Relaxed point defects in NaAgGeO3 (P212121)

Each is one defect in a periodic cell, named by the atoms that it adds and removes. Nearby atoms may have rearranged, and its site needn't be the most stable one. Unless it was free, the lattice is the bulk crystal's, which may come from another functional.

One Ag vacancy (Ag15Ge16Na16O48, charge -1), loosely relaxed in r2SCAN:
95
Lattice="9.071 7.3718 0 9.071 -7.3718 0 0 7.3718 -10.3295" pbc="T T T"
O 7.662 4.199 -9.805
O 12.211 4.214 -9.812
O 7.673 11.589 -9.795
O 12.206 11.576 -9.819
O 8.06 1.306 -9.603
Ge 6.849 2.661 -9.621
Ge 11.391 2.681 -9.617
O 3.52 8.688 -9.624
O 8.06 8.7 -9.557
O 12.589 8.685 -9.627
Ge 11.379 10.044 -9.633
Ge 6.854 10.052 -9.602
Ag 6.598 6.47 -9.176
Ag 15.655 6.461 -9.169
Ag 2.076 6.46 -9.144
Ag 11.131 6.466 -9.134
O 5.895 2.584 -8.158
O 10.44 2.602 -8.156
O 5.894 9.986 -8.137
O 10.463 9.977 -8.143
Na 4.535 4.504 -7.961
Na 9.062 4.511 -7.951
Na 9.085 11.906 -7.953
Na 13.58 4.503 -7.933
Na 4.524 8.205 -7.542
Na 9.093 8.219 -7.525
Na 13.606 8.206 -7.544
Na 9.088 0.853 -7.406
O 3.194 6.245 -7.35
O 7.694 6.296 -7.359
O 16.75 6.278 -7.356
O 12.248 6.294 -7.341
Ag 7.003 2.789 -6.353
Ag 11.52 2.711 -6.299
Ag 2.492 2.806 -6.339
Ag 7.014 10.165 -6.334
Ge 6.751 -1.009 -5.873
Ge 11.317 -0.959 -5.874
O 1.051 5.022 -5.883
O 5.569 5.009 -5.876
O 10.094 5.03 -5.885
O 14.613 4.998 -5.868
Ge 6.749 6.384 -5.889
Ge 11.303 6.377 -5.871
O 5.916 0.52 -5.706
O 5.926 7.918 -5.705
O 10.496 7.919 -5.679
O 10.559 0.567 -5.629
O 8.191 3.206 -4.693
O 17.313 3.158 -4.664
O 3.689 3.152 -4.645
O 12.725 3.16 -4.608
Ge 9.039 -2.658 -4.474
O 7.818 -1.334 -4.469
Ge 9.003 4.722 -4.473
O 7.833 6.118 -4.468
O 12.383 -1.326 -4.441
Ge 4.505 4.69 -4.445
Ge 13.554 4.688 -4.434
O 12.359 6.058 -4.441
Ag 4.739 0.91 -4.006
Ag 13.795 0.921 -4.009
Ag 9.296 8.291 -3.986
O 9.957 -2.601 -2.984
O 5.465 4.746 -2.983
O 9.939 4.781 -2.993
O 14.515 4.784 -2.977
Na 11.092 2.661 -2.947
Na 6.905 2.752 -2.841
Na 2.284 2.864 -2.794
Na 15.909 2.871 -2.794
Na 11.175 -0.724 -2.473
Na 6.851 -0.785 -2.422
Na 6.808 6.531 -2.378
Na 11.342 6.514 -2.362
O 8.178 1.042 -2.157
O 3.645 1.091 -2.185
O 12.686 1.09 -2.195
O 17.259 1.084 -2.171
Ag 8.865 -2.765 -1.162
Ag 13.402 -2.772 -1.184
Ag 8.861 4.577 -1.17
Ag 13.389 4.564 -1.19
Ge 9.13 -6.371 -0.699
O 10.324 -5.004 -0.715
Ge 4.595 1.011 -0.719
Ge 9.078 0.984 -0.703
Ge 13.639 1.001 -0.733
O 10.302 2.349 -0.706
O 14.861 2.35 -0.725
O 5.79 2.377 -0.703
O 5.403 -0.531 -0.536
O 9.93 -0.54 -0.47
O 14.471 -0.528 -0.542
O 9.951 6.839 -0.51

One Ge vacancy (Ag16Ge15Na16O48, charge -4), loosely relaxed in r2SCAN:
95
Lattice="9.071 7.3718 0 9.071 -7.3718 0 0 7.3718 -10.3295" pbc="T T T"
O 7.58 4.327 -9.855
O 7.699 11.537 -9.869
O 12.282 4.262 -9.843
O 3.482 8.723 -9.733
O 8.066 1.464 -9.594
Ge 6.813 2.774 -9.632
Ge 11.391 2.756 -9.64
O 12.706 8.566 -9.609
Ge 11.447 9.891 -9.556
Ge 6.837 10.028 -9.641
O 12.321 11.391 -9.578
Ag 2.148 6.107 -9.454
O 8.045 8.667 -9.545
Ag 15.747 6.403 -9.166
Ag 6.41 6.575 -9.187
Ag 11.23 6.442 -9.088
O 5.8 10.014 -8.24
O 10.585 2.61 -8.131
O 5.932 2.704 -8.128
O 10.445 9.793 -8.124
Na 9.094 11.747 -7.958
Na 4.619 4.564 -7.876
Na 8.939 4.587 -7.93
Na 13.423 4.47 -7.834
Na 9.205 0.925 -7.478
Na 13.768 8.311 -7.547
Na 3.971 8.435 -7.485
O 16.797 6.142 -7.353
O 3.111 6.188 -7.408
O 7.522 6.428 -7.426
O 12.513 6.525 -7.374
Na 9.134 8.053 -7.427
Ag 7.111 2.745 -6.361
Ag 6.867 10.033 -6.354
Ag 2.567 2.745 -6.345
O 10.205 5.29 -6.332
Ge 11.403 6.474 -5.984
O 5.563 7.987 -5.976
Ge 6.717 -1.128 -5.918
Ge 11.321 -1.14 -5.895
O 1.041 4.858 -5.897
O 14.608 4.876 -5.886
O 5.606 5.084 -5.864
Ge 6.675 6.589 -5.886
O 5.964 0.428 -5.744
O 10.506 0.373 -5.678
O 10.703 8.065 -5.616
Ag 10.168 3.352 -5.161
O 12.526 3.194 -4.797
O 8.176 2.726 -4.657
O 3.803 3.149 -4.663
O 17.216 3.109 -4.706
Ge 8.993 -2.749 -4.502
O 7.811 -1.386 -4.494
Ge 13.444 4.636 -4.467
O 12.426 6.126 -4.511
O 7.629 6.669 -4.46
O 12.361 -1.43 -4.431
Ge 4.611 4.687 -4.444
Ag 4.798 0.931 -4.065
Ag 13.707 0.945 -4.116
Ag 9.236 8.303 -4.069
Ag 9.276 0.804 -3.965
O 14.481 4.676 -3.06
O 9.932 -2.65 -3.03
O 5.53 4.759 -2.955
Na 2.275 2.867 -2.897
Na 11.4 2.662 -2.753
Na 15.784 2.836 -2.845
Na 7.073 2.928 -2.781
Na 11.198 6.752 -2.585
Na 6.702 -0.907 -2.443
Na 11.296 -0.887 -2.37
Na 7.027 6.484 -2.379
O 3.643 1.184 -2.278
O 12.792 0.946 -2.191
O 17.227 1.259 -2.177
O 8.175 0.906 -2.077
O 10.922 4.669 -2.097
Ag 13.03 4.798 -1.292
Ag 8.781 -2.768 -1.235
Ag 13.474 -2.774 -1.188
Ag 9.316 4.508 -0.889
O 10.313 -4.803 -0.757
Ge 4.555 1.032 -0.8
O 5.835 2.325 -0.781
Ge 9.111 -6.179 -0.725
Ge 13.745 0.95 -0.727
O 10.443 2.047 -0.654
O 14.835 2.395 -0.721
O 5.305 -0.541 -0.631
O 14.655 -0.535 -0.569
O 0.89 -0.301 -0.572
Ge 9.109 0.837 -0.609
O 9.876 -0.727 -0.386

One Ge vacancy (Ag16Ge15Na16O48, charge -2, atomic moments summing to 1.8 μB), loosely relaxed in r2SCAN:
95
Lattice="9.071 7.3718 0 9.071 -7.3718 0 0 7.3718 -10.3295" pbc="T T T"
O 7.83 11.575 -10.049
O 12.228 4.293 -9.878
O 7.585 4.282 -9.826
O 3.521 8.776 -9.682
Ge 6.915 10.113 -9.716
O 12.252 11.452 -9.711
O 8.064 1.399 -9.578
Ge 6.826 2.726 -9.609
Ge 11.377 2.773 -9.629
O 12.693 8.567 -9.62
O 8.069 8.705 -9.613
Ge 11.451 9.895 -9.601
Ag 2.043 6.45 -9.208
Ag 6.441 6.59 -9.165
Ag 15.754 6.379 -9.116
Ag 11.138 6.454 -9.127
O 5.925 10.168 -8.282
O 10.467 9.861 -8.163
O 5.892 2.645 -8.134
O 10.553 2.656 -8.121
Na 9.101 11.794 -7.983
Na 13.463 4.521 -7.896
Na 4.587 4.559 -7.929
Na 8.97 4.598 -7.913
Na 9.188 0.941 -7.484
Na 9.049 8.18 -7.504
Na 13.701 8.224 -7.529
O 3.088 6.18 -7.391
O 7.573 6.427 -7.415
O 12.325 6.446 -7.373
Na 3.959 8.487 -7.405
O 16.778 6.123 -7.306
Ag 2.539 2.732 -6.358
Ag 7.063 2.745 -6.372
Ag 6.907 10.108 -6.381
O 10.065 5.199 -6.075
Ge 11.266 6.458 -5.953
O 5.609 7.988 -5.981
Ge 6.707 -1.114 -5.871
Ge 11.294 -1.144 -5.87
O 1.006 4.875 -5.872
O 5.594 5.064 -5.903
Ge 6.693 6.56 -5.889
O 14.553 4.926 -5.827
O 10.526 0.407 -5.686
O 5.976 0.463 -5.721
O 10.54 8.045 -5.705
Ag 10.283 3.332 -5.108
O 12.445 3.248 -4.868
O 8.317 2.855 -4.779
O 3.777 3.125 -4.695
O 17.176 3.112 -4.667
Ge 8.97 -2.758 -4.467
Ge 4.596 4.661 -4.481
Ge 13.345 4.697 -4.467
O 12.355 6.197 -4.514
O 7.789 -1.381 -4.441
O 12.359 -1.437 -4.441
O 7.587 6.592 -4.422
Ag 13.811 0.825 -4.091
Ag 9.183 8.245 -4.056
Ag 9.295 0.826 -4.009
Ag 4.807 0.953 -4.037
O 9.92 -2.664 -3.004
O 5.508 4.707 -2.988
O 14.315 4.678 -2.997
Na 2.264 2.852 -2.885
Na 7.067 2.939 -2.86
Na 11.531 2.523 -2.76
Na 15.785 2.805 -2.838
Na 11.309 6.808 -2.505
Na 6.69 -0.894 -2.409
Na 11.335 -0.963 -2.339
Na 6.972 6.423 -2.347
O 12.864 0.868 -2.2
O 8.193 0.978 -2.161
O 3.678 1.202 -2.24
O 11.245 4.631 -2.213
O 17.213 1.163 -2.149
Ag 8.779 -2.807 -1.207
Ag 13.453 -2.82 -1.217
Ag 13.159 4.58 -1.2
Ag 9.526 4.53 -0.999
Ge 4.588 1.063 -0.757
O 5.864 2.354 -0.804
Ge 9.108 -6.246 -0.708
O 10.313 -4.887 -0.745
Ge 9.112 0.87 -0.68
Ge 13.774 0.904 -0.707
O 10.46 2.079 -0.716
O 14.833 2.377 -0.706
O 5.299 -0.533 -0.588
O 9.861 -0.7 -0.466
O 14.66 -0.583 -0.508
O 9.979 6.991 -0.548

One Ge vacancy (Ag16Ge15Na16O48, charge -3, atomic moments summing to 0.9 μB), loosely relaxed in r2SCAN:
95
Lattice="9.071 7.3718 0 9.071 -7.3718 0 0 7.3718 -10.3295" pbc="T T T"
O 12.24 4.233 -9.853
O 12.272 11.538 -9.862
O 7.764 11.563 -9.923
O 7.71 4.227 -9.824
Ge 11.454 10.006 -9.66
O 8.144 1.322 -9.588
Ge 6.938 2.677 -9.623
Ge 11.417 2.695 -9.607
O 3.521 8.683 -9.649
O 8.117 8.705 -9.564
O 12.7 8.678 -9.623
Ge 6.897 10.059 -9.628
Ag 2.084 6.437 -9.166
Ag 15.775 6.428 -9.179
Ag 6.471 6.599 -9.188
Ag 11.265 6.478 -9.099
O 10.51 9.938 -8.19
O 5.932 10.134 -8.191
O 10.618 2.601 -8.083
O 6 2.652 -8.148
Na 13.572 4.54 -7.953
Na 4.645 4.569 -8.01
Na 9.055 4.599 -7.963
Na 9.112 11.842 -7.998
Na 13.737 8.304 -7.552
Na 9.221 0.915 -7.456
O 3.082 6.043 -7.374
O 16.864 6.272 -7.356
O 7.553 6.445 -7.428
O 12.501 6.469 -7.369
Na 9.191 8.101 -7.427
Na 12.457 1.618 -6.726
Ag 2.605 2.807 -6.405
Ag 7.046 2.707 -6.309
Ag 6.927 9.998 -6.303
O 10.161 5.387 -6.238
O 5.497 7.98 -5.978
Ge 11.316 -1.174 -5.86
Ge 6.788 -1.058 -5.919
O 0.991 4.88 -5.864
O 14.708 4.927 -5.926
O 5.582 5.053 -5.91
Ge 11.464 6.479 -5.929
Ge 6.615 6.593 -5.938
O 10.631 0.421 -5.667
O 5.966 0.468 -5.735
O 10.828 8.095 -5.58
O 12.765 3.09 -4.875
Ag 9.107 4.246 -4.871
O 3.806 3.102 -4.686
O 17.243 3.076 -4.625
O 7.836 -1.365 -4.47
O 7.941 2.606 -4.49
Ge 4.605 4.647 -4.473
Ge 13.574 4.579 -4.537
O 12.488 6.027 -4.491
O 7.592 6.584 -4.51
Ge 8.988 -2.765 -4.447
O 12.362 -1.464 -4.419
Ag 9.277 8.133 -4.078
Ag 9.308 0.808 -4.013
Ag 4.786 0.888 -4.024
Ag 13.785 0.893 -4.045
O 14.531 4.65 -3.057
O 9.965 -2.657 -2.999
Na 11.361 2.758 -2.99
O 10.101 4.627 -2.977
O 5.491 4.717 -2.966
Na 2.272 2.757 -2.907
Na 15.889 2.734 -2.817
Na 6.86 2.815 -2.653
Na 11.295 6.476 -2.501
Na 6.766 -0.899 -2.415
Na 11.344 -0.885 -2.365
Na 6.943 6.44 -2.419
O 12.787 1.03 -2.179
O 3.66 1.09 -2.216
O 17.287 1.068 -2.156
O 8.21 0.905 -2.109
Ag 8.957 4.471 -1.31
Ag 13.397 4.518 -1.272
Ag 8.879 -2.801 -1.192
Ag 13.425 -2.825 -1.207
Ge 9.189 -6.36 -0.72
O 10.353 -4.964 -0.728
Ge 9.16 0.91 -0.652
Ge 4.573 0.982 -0.727
Ge 13.747 0.962 -0.721
O 10.413 2.224 -0.742
O 5.822 2.307 -0.704
O 14.936 2.335 -0.709
O 5.357 -0.58 -0.614
O 14.571 -0.569 -0.538
O 10.039 6.869 -0.544
O 9.988 -0.622 -0.425

One Ge vacancy (Ag16Ge15Na16O48, charge -1, atomic moments summing to 2.7 μB), loosely relaxed in r2SCAN:
95
Lattice="9.071 7.3718 0 9.071 -7.3718 0 0 7.3718 -10.3295" pbc="T T T"
O 7.834 11.586 -10.026
O 12.195 4.285 -9.874
O 7.573 4.282 -9.845
O 3.508 8.778 -9.681
Ge 6.914 10.125 -9.708
O 12.252 11.459 -9.689
O 8.029 1.387 -9.615
Ge 6.807 2.731 -9.618
Ge 11.348 2.761 -9.631
O 12.669 8.564 -9.621
O 8.054 8.703 -9.629
Ge 11.445 9.904 -9.589
Ag 2.049 6.464 -9.238
Ag 6.463 6.576 -9.159
Ag 15.746 6.381 -9.115
Ag 11.123 6.457 -9.146
O 5.939 10.158 -8.258
O 10.49 2.647 -8.144
O 5.888 2.652 -8.132
O 10.46 9.857 -8.149
Na 8.986 4.57 -7.953
Na 9.104 11.806 -7.974
Na 13.448 4.529 -7.897
Na 4.581 4.573 -7.919
Na 9.037 8.175 -7.55
Na 9.162 0.9 -7.529
Na 13.691 8.214 -7.534
Na 4.172 8.437 -7.464
O 3.097 6.24 -7.394
O 7.608 6.393 -7.408
O 12.274 6.46 -7.366
O 16.784 6.145 -7.304
Ag 7.061 2.741 -6.37
Ag 6.942 10.137 -6.368
Ag 2.503 2.704 -6.335
O 10.047 5.132 -6.075
Ge 6.714 -1.103 -5.868
Ge 11.292 -1.099 -5.88
O 1.023 4.903 -5.876
O 5.638 5.033 -5.872
Ge 11.218 6.419 -5.95
Ge 6.759 6.502 -5.87
O 5.731 7.964 -5.893
O 14.554 4.943 -5.825
O 10.484 0.437 -5.678
O 5.982 0.475 -5.712
O 10.435 7.995 -5.684
Ag 10.347 3.238 -5.194
O 12.481 3.234 -4.867
O 8.37 2.796 -4.815
O 3.752 3.137 -4.695
O 17.237 3.098 -4.652
Ge 9.002 -2.746 -4.464
O 12.372 -1.397 -4.463
Ge 4.577 4.67 -4.476
Ge 13.346 4.708 -4.468
O 12.319 6.187 -4.518
O 7.795 -1.392 -4.436
O 7.71 6.443 -4.408
Ag 13.838 0.827 -4.061
Ag 9.045 8.204 -4.103
Ag 9.255 0.784 -4.004
Ag 4.811 0.955 -4.033
O 9.946 -2.646 -3
O 5.489 4.726 -2.985
O 14.305 4.704 -2.992
Na 7.069 2.967 -2.88
Na 2.307 2.9 -2.839
Na 15.772 2.858 -2.825
Na 11.527 2.552 -2.748
Na 11.333 6.812 -2.497
Na 6.686 -0.887 -2.394
Na 11.36 -0.955 -2.328
Na 6.943 6.42 -2.329
O 12.846 0.88 -2.2
O 8.187 1.017 -2.179
O 3.684 1.208 -2.241
O 17.178 1.161 -2.183
O 11.261 4.65 -2.173
Ag 8.793 -2.794 -1.205
Ag 13.448 -2.809 -1.195
Ag 13.17 4.588 -1.178
Ag 9.551 4.545 -0.955
O 10.297 -4.907 -0.764
Ge 4.589 1.079 -0.751
O 5.852 2.384 -0.792
Ge 9.082 -6.253 -0.732
Ge 9.107 0.897 -0.694
Ge 13.755 0.911 -0.705
O 10.437 2.128 -0.708
O 14.805 2.391 -0.709
O 5.308 -0.513 -0.571
O 9.945 6.977 -0.585
O 9.86 -0.671 -0.498
O 14.639 -0.578 -0.501

One interstitial O atom (Ag16Ge16Na16O49, charge -2), loosely relaxed in r2SCAN:
97
Lattice="9.071 7.3718 0 9.071 -7.3718 0 0 7.3718 -10.3295" pbc="T T T"
O 12.11 4.03 -9.802
O 7.548 4.264 -9.829
Ag 2.151 6.104 -9.754
O 7.863 1.327 -9.677
Ge 6.751 2.712 -9.663
O 12.21 11.54 -9.731
O 7.71 11.552 -9.743
O 10.367 0.649 -9.566
Ge 11.25 2.397 -9.573
O 12.569 8.639 -9.597
O 8.097 8.661 -9.602
Ge 6.883 10.026 -9.6
Ge 11.384 9.993 -9.559
O 3.757 8.793 -9.537
Ag 11.153 6.276 -9.225
Ag 15.685 6.47 -9.161
Ag 6.595 6.462 -9.127
O 5.805 2.65 -8.177
O 5.952 9.925 -8.123
O 10.45 9.95 -8.085
O 10.468 2.8 -8.018
Na 13.499 4.411 -8.002
Na 9.024 4.513 -8.001
Na 4.535 4.555 -7.872
Na 9.108 11.951 -7.946
Na 9.211 0.849 -7.656
Na 13.608 8.188 -7.553
Na 4.55 8.175 -7.496
Na 9.047 8.197 -7.504
O 3.246 6.282 -7.306
O 7.682 6.273 -7.301
O 12.205 6.31 -7.35
O 16.784 6.32 -7.343
Ag 6.976 2.773 -6.409
Ag 7.036 10.202 -6.359
Ag 11.604 2.836 -6.281
Ag 2.468 2.776 -6.25
Ge 6.75 -0.965 -5.891
Ge 11.36 -0.986 -5.88
O 1.047 5.04 -5.887
O 10.056 5.017 -5.918
O 14.613 5.047 -5.897
Ge 11.237 6.386 -5.897
O 5.582 4.994 -5.772
Ge 6.789 6.349 -5.797
O 10.53 0.544 -5.669
O 5.899 0.552 -5.691
O 6.005 7.903 -5.617
O 10.4 7.902 -5.633
O 8.168 3.119 -4.713
O 17.231 3.26 -4.673
O 3.683 3.169 -4.57
O 12.832 3.163 -4.602
Ge 9.033 -2.61 -4.473
O 7.825 -1.246 -4.468
Ge 9.046 4.617 -4.474
Ge 13.552 4.751 -4.463
O 12.319 6.079 -4.481
O 12.358 -1.32 -4.389
Ge 4.501 4.708 -4.35
O 7.874 6.008 -4.393
Ag 4.736 0.911 -3.965
Ag 9.328 0.925 -4.003
Ag 13.852 0.844 -3.941
Ag 9.205 8.421 -3.921
O 10.055 4.554 -3.061
O 9.956 -2.553 -3.002
O 14.466 4.909 -2.985
O 5.424 4.785 -2.868
Na 11.413 2.784 -2.8
Na 6.848 2.888 -2.791
Na 15.783 2.989 -2.808
Na 2.251 2.875 -2.719
Na 11.189 6.572 -2.504
Na 6.87 -0.812 -2.365
Na 11.346 -0.888 -2.34
O 12.672 1.022 -2.177
O 8.224 1.112 -2.194
Na 7.118 6.655 -2.206
O 3.653 1.07 -2.139
O 17.216 1.496 -2.136
Ag 8.853 -2.845 -1.171
O 9.317 6.717 -1.249
Ag 13.334 -2.871 -1.084
Ag 4.311 -2.618 -1.123
Ag 8.983 4.484 -1.123
O 10.236 -4.839 -0.771
Ge 9.144 -6.355 -0.673
Ge 4.634 1.021 -0.683
Ge 9.14 0.979 -0.711
Ge 13.633 0.995 -0.718
O 5.903 2.335 -0.749
O 10.362 2.331 -0.682
O 14.678 2.473 -0.728
O 9.931 -0.566 -0.544
O 5.474 -0.521 -0.543
O 14.49 -0.509 -0.521

One interstitial O atom (Ag16Ge16Na16O49, charge -1, atomic moments summing to 0.9 μB), loosely relaxed in r2SCAN:
97
Lattice="9.071 7.3718 0 9.071 -7.3718 0 0 7.3718 -10.3295" pbc="T T T"
O 12.111 4.015 -9.788
O 7.584 4.238 -9.826
O 7.767 11.592 -9.81
O 7.842 1.299 -9.671
Ge 6.748 2.707 -9.65
O 12.25 11.535 -9.685
Ge 11.28 2.403 -9.593
Ag 2.219 6.061 -9.617
O 1.198 7.819 -9.638
O 12.543 8.647 -9.606
O 3.691 8.696 -9.562
O 8.089 8.689 -9.606
Ge 6.911 10.084 -9.613
Ge 11.374 10.006 -9.538
Ag 11.113 6.362 -9.217
Ag 15.655 6.44 -9.153
Ag 6.623 6.457 -9.131
O 5.83 2.642 -8.153
O 10.44 2.668 -8.06
O 10.448 9.946 -8.064
O 5.959 9.991 -8.147
Na 9.053 4.475 -7.991
Na 13.484 4.453 -7.986
Na 9.079 11.91 -7.917
Na 4.571 4.541 -7.83
Na 9.177 0.777 -7.676
Na 4.586 8.187 -7.51
Na 9.034 8.203 -7.494
Na 13.618 8.194 -7.541
O 16.777 6.276 -7.351
O 12.156 6.357 -7.359
O 3.229 6.282 -7.331
O 7.7 6.258 -7.302
Ag 7.002 2.766 -6.373
Ag 7.03 10.197 -6.353
Ag 11.574 2.783 -6.303
Ag 2.471 2.758 -6.232
Ge 6.76 -0.995 -5.889
Ge 11.346 -1.001 -5.894
O 1.056 5.005 -5.882
O 10.068 4.999 -5.913
O 14.607 5.034 -5.901
Ge 11.206 6.405 -5.891
O 5.598 4.997 -5.764
Ge 6.809 6.346 -5.798
O 5.941 0.539 -5.691
O 10.497 0.517 -5.687
O 6.024 7.902 -5.618
O 10.339 7.894 -5.565
O 8.179 3.141 -4.664
O 17.279 3.18 -4.668
O 3.697 3.17 -4.565
O 12.807 3.167 -4.636
Ge 9.047 -2.663 -4.468
O 7.827 -1.314 -4.464
Ge 13.526 4.755 -4.48
O 12.329 6.11 -4.508
O 12.362 -1.312 -4.413
Ge 9.07 4.633 -4.449
Ge 4.503 4.715 -4.354
O 7.891 6.025 -4.382
Ag 4.776 0.924 -3.977
Ag 9.303 0.926 -4.019
Ag 13.84 0.856 -3.962
Ag 9.113 8.357 -3.838
O 10.118 4.585 -3.061
O 9.964 -2.595 -2.989
O 14.427 4.914 -2.991
O 5.412 4.812 -2.863
Na 11.406 2.773 -2.825
Na 6.837 2.915 -2.773
Na 15.723 3.015 -2.837
Na 2.29 2.876 -2.716
Na 11.313 6.613 -2.513
Na 11.331 -0.877 -2.372
Na 6.871 -0.804 -2.38
O 12.67 1.035 -2.187
O 3.691 1.088 -2.151
O 8.218 1.16 -2.198
Na 6.953 6.595 -2.245
O 17.156 1.559 -2.081
O 9.203 6.816 -1.592
Ag 8.854 -2.861 -1.175
Ag 13.327 -2.848 -1.073
Ag 4.32 -2.619 -1.109
Ag 9.345 4.734 -0.958
O 10.257 -4.918 -0.769
Ge 9.106 -6.364 -0.657
Ge 4.66 1.026 -0.689
Ge 9.132 1.025 -0.717
Ge 13.617 1.007 -0.719
O 5.878 2.378 -0.726
O 10.314 2.433 -0.661
O 14.67 2.48 -0.713
O 9.944 -0.512 -0.571
O 5.502 -0.512 -0.543
O 14.46 -0.503 -0.505

One interstitial Na atom (Ag16Ge16Na17O48, charge +1), loosely relaxed in r2SCAN:
97
Lattice="9.071 7.3718 0 9.071 -7.3718 0 0 7.3718 -10.3295" pbc="T T T"
Ag 11.132 12.875 -10.204
O 7.549 4.308 -9.814
O 12.228 4.336 -9.808
O 12.386 11.304 -9.763
O 7.703 11.565 -9.839
Ge 11.391 2.821 -9.668
O 8.008 1.465 -9.563
Ge 6.751 2.768 -9.592
O 12.625 8.504 -9.605
O 8.036 8.674 -9.636
O 3.484 8.787 -9.643
Ge 11.415 9.831 -9.575
Ge 6.849 10.045 -9.638
Ag 6.546 6.49 -9.165
Ag 15.73 6.461 -9.174
Ag 11.074 6.455 -9.148
Na 10.944 0.319 -8.474
O 10.458 2.57 -8.192
O 5.921 10.001 -8.16
O 5.822 2.66 -8.115
O 10.469 9.89 -8.118
Na 9.018 4.54 -7.968
Na 13.629 4.549 -7.967
Na 4.477 4.572 -7.883
Na 9.064 11.832 -7.919
Na 4.642 8.215 -7.52
Na 9.042 8.186 -7.53
Na 13.644 8.172 -7.524
O 3.137 6.305 -7.353
O 7.667 6.308 -7.353
O 12.215 6.282 -7.364
O 16.786 6.267 -7.35
Na 8.637 1.037 -7.291
Ag 2.489 2.741 -6.288
Ag 11.53 2.792 -6.348
Ag 6.868 2.938 -6.283
Ag 7.018 10.167 -6.343
Ge 6.758 -1.038 -5.881
Ge 11.287 -1.03 -5.882
O 1.035 4.958 -5.859
O 10.089 4.99 -5.884
O 14.614 4.993 -5.905
O 5.537 5.076 -5.852
Ge 6.764 6.41 -5.863
Ge 11.278 6.366 -5.895
O 10.392 0.491 -5.811
O 5.992 0.528 -5.702
O 10.458 7.896 -5.682
O 5.978 7.959 -5.65
O 8.189 3.176 -4.652
O 12.72 3.157 -4.652
O 17.274 3.14 -4.639
O 3.703 3.192 -4.626
O 7.823 -1.332 -4.459
Ge 9.019 4.704 -4.458
Ge 13.545 4.691 -4.479
O 7.851 6.089 -4.456
O 12.36 6.065 -4.479
Ge 9.021 -2.695 -4.444
O 12.322 -1.288 -4.417
Ge 4.482 4.746 -4.423
Ag 9.277 0.905 -4.052
Ag 4.739 0.934 -4.042
Ag 13.814 0.902 -3.979
Ag 9.26 8.335 -4.002
O 9.933 -2.595 -2.96
O 5.465 4.81 -2.981
O 9.959 4.796 -2.974
O 14.517 4.785 -3.031
Na 6.76 2.83 -2.833
Na 11.358 2.832 -2.787
Na 15.872 2.849 -2.8
Na 2.279 2.912 -2.802
Na 11.279 6.697 -2.541
Na 6.766 -0.798 -2.405
Na 6.859 6.559 -2.395
Na 11.304 -0.851 -2.349
O 12.71 1.047 -2.17
O 3.625 1.134 -2.215
O 8.196 1.107 -2.221
O 17.277 1.095 -2.142
Ag 8.775 -2.733 -1.174
Ag 13.449 -2.723 -1.169
Ag 8.821 4.486 -1.237
Ag 13.488 4.574 -1.194
O 10.284 -4.838 -0.733
Ge 13.693 0.949 -0.729
Ge 4.545 1.035 -0.732
Ge 9.095 0.972 -0.73
O 10.355 2.293 -0.691
O 5.777 2.37 -0.73
O 14.813 2.378 -0.71
Ge 9.092 -6.212 -0.644
O 14.583 -0.542 -0.559
O 9.883 -0.573 -0.518
O 5.324 -0.519 -0.524
O 0.916 -0.249 -0.158

One interstitial Ag atom (Ag17Ge16Na16O48, charge +1), loosely relaxed in r2SCAN:
97
Lattice="9.071 7.3718 0 9.071 -7.3718 0 0 7.3718 -10.3295" pbc="T T T"
O 7.617 4.286 -9.86
O 12.237 4.272 -9.918
O 7.642 11.591 -9.831
O 12.215 11.572 -9.836
O 8.087 1.385 -9.658
Ge 11.387 2.75 -9.74
O 3.475 8.728 -9.662
Ge 6.864 2.723 -9.637
O 8.049 8.697 -9.616
O 12.603 8.668 -9.627
Ge 6.839 10.047 -9.64
Ge 11.406 10.036 -9.62
Ag 2.037 6.423 -9.239
Ag 6.569 6.519 -9.165
Ag 11.134 6.477 -9.18
Ag 15.77 6.544 -9.197
O 10.408 2.764 -8.286
Na 13.782 4.678 -8.176
O 5.872 9.979 -8.181
O 10.463 9.961 -8.157
O 5.956 2.615 -8.149
Na 4.571 4.501 -8.01
Na 8.998 4.625 -8.028
Na 9.037 11.839 -8.004
Na 9.144 0.892 -7.63
Na 4.499 8.197 -7.584
Na 13.677 8.226 -7.546
Na 9.053 8.258 -7.547
O 3.108 6.183 -7.411
O 12.231 6.289 -7.36
O 16.849 6.312 -7.389
O 7.687 6.366 -7.368
Ag 11.642 3.477 -6.744
Ag 2.546 2.741 -6.375
Ag 6.931 10.158 -6.359
Ag 7.082 2.8 -6.349
Ge 11.234 -1.29 -5.954
Ge 6.828 -0.959 -5.926
O 0.962 4.749 -5.913
O 5.576 5.003 -5.936
O 10.067 5.134 -5.888
O 14.642 5.097 -5.935
Ge 6.759 6.376 -5.892
Ge 11.288 6.483 -5.894
O 10.256 0.177 -5.742
O 6.045 0.588 -5.704
O 5.894 7.888 -5.662
O 10.468 8.011 -5.715
Ag 11.668 1.506 -4.962
O 12.645 3.389 -4.781
O 3.768 3.092 -4.694
O 8.288 3.168 -4.656
O 17.13 3.118 -4.62
Ge 8.958 -2.767 -4.457
O 12.317 -1.436 -4.517
O 7.839 -1.339 -4.478
Ge 4.539 4.648 -4.504
Ge 13.58 4.852 -4.504
O 7.814 6.069 -4.461
O 12.375 6.204 -4.478
Ge 9.043 4.734 -4.449
Ag 9.145 0.828 -3.995
Ag 4.823 0.934 -4.014
Ag 9.226 8.324 -4.036
Ag 14.003 0.729 -3.849
O 9.949 -2.651 -3.025
O 5.484 4.801 -3.044
O 9.978 4.836 -2.977
O 14.479 4.818 -3.015
Na 2.298 2.836 -2.885
Na 6.847 2.877 -2.798
Na 15.824 2.886 -2.756
Na 11.412 3.054 -2.6
Na 11.323 -0.884 -2.382
Na 6.793 -0.82 -2.364
Na 11.323 6.621 -2.411
Na 6.908 6.475 -2.318
O 3.663 1.103 -2.23
O 8.148 1.104 -2.156
O 12.762 1.081 -2.203
O 17.202 1.103 -2.215
Ag 13.439 -2.77 -1.265
Ag 8.849 -2.773 -1.207
Ag 8.889 4.608 -1.153
Ag 13.423 4.662 -1.165
Ge 9.116 -6.322 -0.774
O 10.326 -4.969 -0.826
Ge 4.566 1.025 -0.74
Ge 9.12 1.006 -0.706
Ge 13.688 1.003 -0.707
O 5.78 2.373 -0.738
O 10.329 2.358 -0.71
O 14.842 2.397 -0.71
O 9.92 6.879 -0.577
O 5.364 -0.518 -0.522
O 9.93 -0.536 -0.541
O 14.518 -0.525 -0.529
